Relaxed crystal structures

HfTa5N6 (P-62m), relaxed in r2SCAN:
{"group": "P-62m", "cell": {"a": 5.221, "c": 5.851}, "sites": [["Hf", "1a", 0, 0, 0], ["Ta", "1b", 0, 0, 0.5], ["Ta", "4h", "1/3", "2/3", 0.2502], ["N", "3f", 0.402, 0, 0], ["N", "3g", 0.3906, 0, 0.5]]}

Mg4HfTa7N12 (P-31m), relaxed in r2SCAN:
{"group": "P-31m", "cell": {"a": 5.233, "c": 10.47}, "sites": [["Hf", "1a", 0, 0, 0], ["Ta", "1b", 0, 0, 0.5], ["Mg", "2c", "1/3", "2/3", 0], ["Mg", "2d", "1/3", "2/3", 0.5], ["Ta", "6k", 0.3397, 0, 0.2518], ["N", "6k", 0.3284, 0, 0.6192], ["N", "6k", 0.3332, 0, 0.8753]]}
